Relaxed structures: amorphous Hf53W28Ge12Ti7 oxide

A learned potential made each cell by melting and quenching, and DFT then relaxed it at 0 K.

A cell of the glass, with its volume free (Ge4Hf16O68Ti2W8), relaxed in r2SCAN+rVV10:
98
Lattice="10.8293 0 0 0 10.8293 0 0 0 10.8293" pbc="T T T"
O 10.78 3.272 0.104
O 2.096 10.751 0.072
O 3.85 5.884 0.236
O 7.735 10.757 0.224
W 1.342 1.668 0.319
Ge 5.081 4.557 0.255
W 0.544 9.312 0.301
O 9.647 8.985 0.833
O 2.645 2.538 0.984
O 8.767 4.407 1.037
O 5.958 8.879 1.062
W 7.757 9.219 1.104
O 0.106 0.849 1.398
O 6.147 5.92 1.383
O 4.402 0.377 1.518
O 5.3 3.419 1.588
O 1.113 5.529 1.555
Hf 4.644 7.363 1.715
Ti 10.646 4.378 1.838
O 1.21 9.262 1.97
O 8.103 7.569 2.357
Hf 7.801 5.598 2.546
O 0.584 3.032 2.69
O 3.943 5.582 2.822
O 7.714 9.987 2.771
O 3.103 7.884 3.038
Ge 4.842 4.101 3.126
O 9.037 1.452 3.207
O 9.799 5.304 3.222
Hf 1.994 6.192 3.205
O 6.148 1.614 3.271
O 1.972 0.751 3.367
Hf 4.08 1.042 3.421
Ti 0.223 1.364 3.388
O 5.657 7.91 3.529
O 6.399 4.66 3.804
O 0.601 7.539 3.905
Hf 1.737 9.485 3.876
O 3.748 3.075 4.006
O 3.761 9.997 4.068
W 7.591 1.173 4.216
Hf 7.548 8.433 4.182
O 10.779 10.5 4.497
O 7.963 6.372 4.575
O 1.827 5.15 4.821
O 0.025 2.353 5.005
Hf 10.118 6.502 5.028
Hf 4.386 8.386 5.149
O 7.677 10.379 5.197
O 9.267 8.354 5.349
O 4.852 1.063 5.441
O 7.902 2.297 5.499
O 4.281 6.357 5.552
O 2.358 8.486 5.627
Hf 6.259 5.75 5.653
O 9.679 4.635 5.897
O 6.358 7.965 5.898
O 5.248 4.078 6.078
Hf 3.235 4.5 6.148
Hf 9.673 10.158 6.173
O 2.341 0.48 6.369
W 10.551 3.232 6.539
O 0.361 6.692 6.713
O 4.76 9.732 6.753
O 1.33 3.762 6.942
W 3.887 0.882 7.017
Ge 1.365 8.055 7.043
O 10.286 1.219 7.12
O 0.273 9.403 7.205
O 3.662 2.713 7.304
O 6.948 5.343 7.493
Hf 6.478 9.186 7.628
O 8.125 10.504 7.79
O 8.082 7.745 7.876
O 6.118 1.85 7.963
O 3.774 5.271 7.987
Hf 5.461 3.755 8.173
O 9.805 3.53 8.314
O 2.565 7.885 8.262
O 5.667 7.587 8.643
O 3.739 0.352 8.814
Ge 10.648 0.894 8.793
W 7.434 6.59 9.079
Hf 7.33 0.913 9.188
O 1.237 1.823 9.265
Hf 3.871 6.85 9.251
O 5.99 10.216 9.358
O 8.815 5.415 9.525
O 10.727 10.194 9.566
O 9.292 1.581 9.716
O 6.038 5.337 9.696
O 7.418 3.015 9.946
O 4.587 3.342 9.908
W 9.113 3.616 10.046
O 7.694 7.679 10.499
O 1.022 7.818 10.464
Hf 4.256 10.314 10.612
O 3.808 8.374 10.815

A cell of the glass, with its volume free (Ge3Hf16O69Ti2W9), relaxed in r2SCAN+rVV10:
99
Lattice="10.962 0 0 0 10.962 0 0 0 10.962" pbc="T T T"
O 5.027 0.125 0.032
O 10.111 7.629 0.023
O 2.701 9.549 0.044
W 3.242 4.045 0.127
Hf 3.556 7.703 0.069
O 4.402 2.568 0.246
O 9.833 3.28 0.247
O 9.901 10.596 0.302
O 3.957 5.68 0.451
O 1.538 7.333 0.453
Ge 6.026 9.657 0.587
Ge 8.501 7.249 0.711
O 7.335 8.512 1.228
Hf 0.581 3.576 1.418
O 6.963 2.098 1.456
O 8.097 5.638 1.492
O 4.706 8.682 1.516
O 10.88 5.55 1.585
O 0.367 1.428 1.702
W 7.127 4.108 1.659
O 2.544 3.74 1.844
O 0.612 9.348 1.784
O 3.216 0.725 2.09
Ti 0.177 7.193 2.106
W 10.585 10.859 2.126
O 5.618 4.596 2.248
O 6.397 10.452 2.345
O 9.302 7.805 2.44
O 8.835 10.851 2.713
O 7.869 3.324 3.245
Hf 7.751 9 3.241
O 10.783 3.538 3.256
Ge 4.66 8.568 3.282
Hf 7.264 1.241 3.359
O 3.438 7.385 3.485
W 3.764 0.816 3.786
O 5.333 1.755 3.788
O 0.738 7.035 3.805
O 6.171 7.995 3.826
O 0.235 10.826 3.868
O 4.035 9.992 4.178
O 8.486 5.567 4.46
O 2.395 1.488 4.601
Hf 9.462 3.664 4.585
O 8.869 1.644 4.768
O 7.213 10.523 4.825
Hf 2.301 7.182 5.055
O 8.337 8.214 5.189
Hf 10.658 0.798 5.513
O 10.863 2.727 5.903
O 2.461 5.342 5.876
W 8.999 6.577 5.885
O 10.293 5.118 5.971
O 1.748 8.768 6.007
O 4.551 1.19 6.251
Ti 7.81 9.78 6.329
O 9.673 10.123 6.255
Hf 1.003 4.259 6.748
O 4.083 7.346 6.655
O 10.347 7.521 6.706
O 4.665 3.954 6.843
O 0.859 0.271 7.116
O 2.353 2.771 7.22
O 7.946 6.162 7.219
O 6.529 8.746 7.317
Hf 0.372 9.173 7.311
W 4.279 2.316 7.541
Hf 3.663 5.563 7.737
O 4.019 9.756 7.908
O 7.917 10.908 7.947
W 4.899 8.317 8.109
O 1.525 5.608 8.194
O 8.179 3.65 8.264
O 5.562 6.088 8.412
O 0.204 3.412 8.52
Hf 1.307 1.609 8.633
O 5.759 2.141 8.626
O 3.344 1.223 8.915
O 10.136 1.383 8.94
O 0.915 8.095 8.962
O 9.997 9.707 8.98
Hf 7.245 5.399 9.064
O 3.478 7.237 9.103
O 3.619 4.116 9.238
W 9.519 3.248 9.41
W 8.816 0.043 9.515
O 9.671 5.209 9.51
Hf 0.472 6.225 9.849
O 1.246 0.067 9.909
O 8.197 1.827 10.005
O 5.342 8.576 10.075
O 7.643 6.902 10.176
Hf 6.195 1.757 10.548
O 7.323 10.592 10.549
Hf 0.616 9.261 10.601
O 1.854 2.382 10.693
O 6.83 4.01 10.697
O 1.468 4.751 10.729
Hf 3.035 0.633 10.928

A cell of the glass, with its volume free (Ge4Hf16O68Ti2W8), relaxed in r2SCAN+rVV10:
98
Lattice="11.2212 0 0 0 11.2212 0 0 0 11.2212" pbc="T T T"
O 4.48 1.113 0.044
Ge 1.395 2.764 0.131
O 3.375 5.656 0.183
O 7.05 6.418 0.156
Ti 5.211 7.002 0.292
Hf 11.082 5.186 0.507
O 3.901 8.383 0.48
O 11.08 10.712 0.584
O 8.873 9.685 0.813
O 1.482 4.248 1.259
O 1.93 1.669 1.399
O 10.185 7.514 1.535
O 4.161 3.5 1.748
Hf 8.354 6.089 1.665
Hf 3.839 1.445 1.824
W 10.383 9.265 1.81
O 3.904 10.615 1.799
O 5.124 6.057 1.893
O 7.514 4.405 2.027
O 0.973 9.216 2.04
Hf 2.982 5.143 2.243
Hf 2.947 8.804 2.386
O 10.266 5.21 2.473
O 2.353 6.936 2.531
O 7.714 7.709 2.644
Hf 5.778 4.163 2.849
O 5.603 1.928 2.914
O 4.888 8.533 3.302
O 9.873 9.763 3.487
O 1.273 4.533 3.722
Ge 6.34 7.65 3.657
O 4.046 4.778 4.04
W 10.999 5.28 4.209
O 6.327 5.942 4.179
O 2.707 9.03 4.354
O 6.714 3.45 4.534
O 0.252 6.945 4.532
O 4.72 0.026 4.597
O 8.964 5.322 4.635
W 5.908 1.436 4.714
O 7.383 0.627 5.016
O 6.5 8.592 5.157
O 1.511 0.756 5.29
Ge 10.084 9.839 5.272
Hf 4.53 9.351 5.353
W 7.428 5.024 5.571
Ge 4.028 5.576 5.637
O 0.525 9.524 5.682
Hf 1.853 7.714 5.814
O 9.72 0.186 5.896
O 10.908 4.406 5.912
O 4.118 7.374 5.859
O 2.323 5.704 5.998
O 9.097 8.628 5.991
O 5.192 2.145 6.186
O 5.475 4.853 6.416
O 7.471 6.475 6.682
O 2.829 9.603 6.737
W 1.577 11.004 6.694
O 7.885 3.788 6.778
Hf 7.435 8.541 7.001
O 5.72 9.879 7.149
O 0.636 7.529 7.357
Hf 9.205 0.691 7.733
O 2.547 0.934 7.712
W 10.727 4.182 7.731
O 7.324 1.421 7.848
Hf 6.026 3.246 7.793
O 0.111 11.074 7.936
O 10.172 2.501 7.973
O 8.049 10.195 8.119
Ti 6.101 0.032 8.429
O 4.186 4.127 8.406
O 1.074 4.363 8.403
O 9.652 5.412 8.477
O 5.121 1.67 8.702
O 2.627 6.615 8.851
O 7.766 7.798 8.979
O 6.931 4.217 9.242
Hf 0.787 7.846 9.243
O 4.205 10.62 9.397
Hf 3.373 1.324 9.507
W 3.516 5.296 9.614
Hf 7.882 5.838 9.617
O 9.586 0.214 9.733
O 5.117 6.235 9.729
O 1.557 9.638 9.73
O 10.33 9 9.767
W 0.118 10.808 10.03
O 1.26 1.073 10.145
O 6.675 10.929 10.149
Hf 8.138 9.471 10.162
O 2.765 3.236 10.259
O 0.681 6.516 10.639
O 11.054 3.375 10.831
O 9.223 5.479 11.092
O 6.314 8.72 11.161
Hf 4.891 10.164 11.198

A cell of the glass, with its volume free (Ge4Hf16O71Ti2W9), relaxed in r2SCAN+rVV10:
102
Lattice="11.606 0 0 0 11.606 0 0 0 11.606" pbc="T T T"
O 4.167 1.54 0.24
O 5.064 4.112 0.454
O 0.192 11.315 0.835
Hf 0.831 9.464 1.038
O 8.411 9.545 0.951
Hf 7.795 2.175 1.124
Hf 3.722 8.468 1.072
O 9.262 0.937 1.245
O 5.661 9.459 1.223
O 2.931 10.485 1.304
Ge 10.891 0.757 1.832
O 4.132 6.561 1.801
O 10.801 8.624 1.827
O 0.12 2.272 1.853
Hf 4.389 2.63 1.856
O 2.752 4.028 1.992
O 1.98 8.085 2.146
O 6.215 2.108 2.237
O 8.627 3.759 2.373
O 8.549 7.212 2.475
W 9.14 8.806 2.475
O 2.794 1.416 2.623
W 3.592 5.347 3.006
W 3.071 11.234 3.01
O 5.082 4.473 3.222
O 3.895 9.13 3.218
Hf 5.861 9.742 3.205
O 1.225 10.307 3.152
O 7.77 10.358 3.181
O 4.858 11.535 3.176
Hf 1.212 2.916 3.36
O 0.835 4.994 3.416
O 10.621 0.075 3.486
O 0.334 7.576 3.929
O 6.455 7.922 3.904
O 8.615 1.696 3.971
W 9.161 3.393 4.055
Hf 2.138 8.614 4.212
O 10.896 3.095 4.314
O 9.615 9.176 4.285
O 2.916 3.568 4.442
O 9.933 5.431 4.384
O 3.111 6.505 4.371
Hf 8.819 11.359 4.613
O 1.221 1.474 4.695
W 0.018 6.034 4.657
O 2.768 10.734 4.796
Hf 0.497 11.33 5.042
O 5.552 9.676 5.417
O 7.206 0.539 5.639
O 8.341 3.947 5.598
W 6.534 7.892 5.725
O 0.472 9.329 5.683
O 8.085 7.014 5.884
O 1.303 5.509 5.958
O 5.254 6.709 5.979
O 10.256 11.115 5.99
Ge 3.187 3.042 6.118
O 7.929 9.69 6.122
O 10.693 6.976 6.235
O 2.568 8.158 6.224
O 3.866 1.445 6.335
Hf 9.995 8.968 6.34
Ge 6.505 10.817 6.443
O 4.056 4.431 6.691
Hf 9.263 5.431 6.674
Hf 3.337 6.285 6.695
O 1.6 11.365 7.042
O 1.675 3.005 7.108
Ge 0.961 4.547 7.503
O 10.848 4.503 7.51
Hf 1.461 9.347 7.521
Ti 3.38 0.169 7.594
O 6.346 8.242 7.705
O 5.467 10.97 7.82
O 9.051 8.302 8.063
O 11.046 9.628 8.122
O 8.208 5.536 8.266
O 2.099 5.601 8.326
O 3.917 7.279 8.448
O 3.213 9.932 8.373
O 1.201 7.914 8.969
Hf 4.994 9.124 9.024
O 3.591 1.005 9.13
Hf 7.643 7.229 9.112
O 5.604 2.828 9.634
W 9.978 9.157 9.677
W 2.611 7.212 9.925
O 6.224 5.848 10.001
O 8.803 10.447 10.034
O 6.708 8.769 10.149
Ti 4.978 0.985 10.393
O 9.194 7.654 10.391
O 5.136 10.747 10.415
W 6.142 4.184 10.654
O 4.264 8.031 10.686
O 2.443 5.819 10.908
O 11.271 9.309 10.865
O 7.732 3.651 11.285
O 2.088 8.504 11.307
O 6.835 0.811 11.384
Hf 7.006 10.323 11.375

A cell of the glass, with its volume free (Ge3Hf16O68Ti3W8), relaxed in r2SCAN+rVV10:
98
Lattice="11.1873 0 0 0 11.1873 0 0 0 11.1873" pbc="T T T"
Hf 4.057 3.458 0.11
O 4.146 8.133 0.142
O 8.004 8.923 0.151
O 0.116 5.386 0.442
W 9.914 8.566 0.741
O 10.421 10.284 0.688
Hf 9.553 4.258 0.881
O 9.003 6.503 0.856
Ti 7.057 1.718 1.009
O 2.066 3.522 1.023
O 4.985 1.974 1.119
O 4.619 5.028 1.139
O 8.906 2.369 1.269
O 6.487 6.766 1.344
O 7.753 0.139 1.355
W 4.311 6.854 1.38
O 0.187 7.795 1.411
O 2.567 6.521 1.655
Hf 9.663 0.632 1.83
O 0.46 1.381 1.989
Hf 0.679 5.988 2.34
O 9.027 8.589 2.348
O 10.974 4.005 2.395
O 8.321 4.699 2.567
O 6.82 2.368 2.82
W 1.215 2.775 2.82
Hf 8.185 6.725 2.939
O 4.662 7.659 2.906
Hf 4.871 1.684 3.22
O 2.966 2.38 3.203
O 4.201 11.02 3.318
O 10.171 6.455 3.438
O 1.702 4.715 3.679
O 9.513 0.81 3.765
O 6.615 5.967 4.001
Hf 7.2 3.911 4.106
O 1.294 7.178 4.197
O 5.193 3.493 4.347
O 0.612 2.487 4.481
O 6.314 8.984 4.562
O 11.012 9.806 4.588
Hf 5.127 7.157 4.849
O 3.813 5.608 4.868
Hf 10.708 7.904 4.871
O 8.603 7.954 4.913
Hf 4.686 10.248 5.034
O 5.692 0.954 5.07
Ti 2.056 5.77 5.061
Ge 10.088 11.153 5.149
O 3.794 8.487 5.303
O 8.468 5.164 5.541
O 7.831 2.765 5.66
Hf 4.032 3.616 5.946
O 8.584 10.553 5.912
O 2.606 2.152 6.131
W 7.533 8.927 6.083
O 11.064 0.794 6.37
O 1.891 4.496 6.491
O 6.371 7.357 6.532
W 0.815 2.401 6.587
O 10.42 3.491 6.607
Hf 6.694 1.445 6.743
O 10.919 7.56 6.742
O 6.259 10.204 6.745
O 3.769 10.752 6.834
O 5.384 2.825 7.047
W 8.792 4.325 7.079
O 4.38 5.216 7.24
O 8.286 8.547 7.723
O 2.062 7.084 7.929
O 7.067 4.927 8.028
O 8.071 2.759 8.144
O 9.602 5.555 8.073
O 4.625 8.39 8.164
O 0.985 2.361 8.295
Hf 5.613 6.453 8.287
W 4.755 10.382 8.308
Hf 2.656 5.216 8.393
O 5.609 0.779 8.464
Hf 0.032 7.084 8.667
O 0.755 5.246 9.163
O 8.889 10.745 9.337
Ge 6.993 3.567 9.413
O 6.342 9.741 9.369
Hf 3.011 8.196 9.547
W 8.06 9.26 9.537
O 3.454 10.254 9.547
O 3.933 6.308 9.567
O 6.945 7.117 9.685
O 2.711 3.713 9.787
O 5.353 4.043 9.841
O 9.765 8.047 9.962
O 1.122 8.194 9.962
O 7.083 2.124 10.461
Ti 0.931 4.008 10.635
O 10.626 3.12 10.713
O 7.903 4.647 10.702
Ge 7.463 6.355 11.138

A cell of the glass, with its volume free (Ge4Hf16O71Ti2W9), relaxed in r2SCAN+rVV10:
102
Lattice="11.5493 0 0 0 11.5493 0 0 0 11.5493" pbc="T T T"
O 9.164 0.185 0.621
O 8.072 6.072 0.664
O 4.11 0.869 0.83
Hf 4.425 10.258 0.798
O 1.942 3.017 0.92
Hf 4.419 7.005 0.925
W 11.048 7.825 0.886
O 0.04 1.255 1.221
O 6.693 1.414 1.438
O 4.193 5.096 1.386
O 0.82 8.679 1.554
O 7.768 8.95 1.703
Hf 7.518 10.93 1.666
Hf 3.063 1.834 2.146
O 3.878 8.663 2.117
O 10.088 7.146 2.242
Hf 8.008 7.167 2.392
O 6.053 6.561 2.546
O 5.551 10.554 2.487
O 4.706 2.789 2.707
Hf 5.109 4.751 3.027
O 2.4 0.353 3.181
O 7.838 0.228 3.373
Hf 6.402 1.63 3.441
O 7.053 3.591 3.523
O 3.191 5.017 3.844
Hf 4.601 9.2 3.94
O 8.563 5.71 4.073
O 8.169 8.28 4.271
O 4.748 0.939 4.477
O 2.414 2.59 4.744
O 4.58 7.488 4.9
O 6.236 9.947 4.991
Hf 2.662 0.479 5.127
W 7.722 4.555 5.074
O 5.786 4.844 5.079
O 0.952 10.714 5.248
W 2.36 4.352 5.281
O 3.74 10.326 5.329
O 10.134 0.633 5.457
O 6.923 1.479 5.516
O 0.827 5.375 5.458
O 8.804 3.244 5.645
W 7.701 8.99 5.819
Hf 5.593 0.024 6.048
O 8.382 10.566 6.327
Hf 5.297 6.369 6.381
O 3.568 4.831 6.457
W 11.398 11.414 6.464
Hf 8.54 1.339 6.657
O 7.405 5.618 6.678
O 1.315 1.03 6.783
O 6.366 8.145 6.768
O 3.995 0.865 6.946
O 8.893 7.937 6.867
O 1.138 3.557 6.984
O 9.996 5.502 7.094
Ge 0.172 5.074 7.212
O 10.916 10.077 7.59
O 6.844 0.344 7.746
O 10.673 1.202 7.861
O 0.975 6.271 8.129
W 8.829 6.589 8.12
O 8.389 2.584 8.17
O 4.651 6.459 8.192
Ti 0.621 2.233 8.255
Ge 3.533 0.773 8.623
O 11.016 3.766 8.642
O 2.379 10.993 8.646
O 2.593 2.243 8.869
O 5.694 9.807 8.922
O 7.314 7.083 9.053
O 10 7.495 9.106
O 3.179 8.289 9.241
Ge 9.396 3.419 9.277
Hf 5.289 7.845 9.421
O 8.432 10.301 9.436
O 8.637 5.009 9.462
Hf 10.385 9.547 9.547
W 6.836 11.157 9.507
O 4.908 0.731 9.669
O 0.771 8.843 9.832
Ge 2.331 9.715 9.847
Hf 1.637 6.85 9.929
O 1.9 4.747 10.138
O 7.308 1.256 10.162
O 0.684 2.102 10.241
O 11.082 11.288 10.292
W 2.28 3.141 10.696
O 9.679 2.632 10.827
O 4.061 3.062 10.805
Ti 7.188 5.404 10.849
O 5.603 6.338 10.853
O 6.672 3.751 11.228
Hf 5.769 1.936 11.318
O 0.074 6.573 11.254
O 4.979 8.663 11.286
W 10.541 1.061 11.431
O 2.681 10.417 11.359
O 6.265 10.874 11.385
O 2.764 6.942 11.502
O 10.026 8.977 11.466
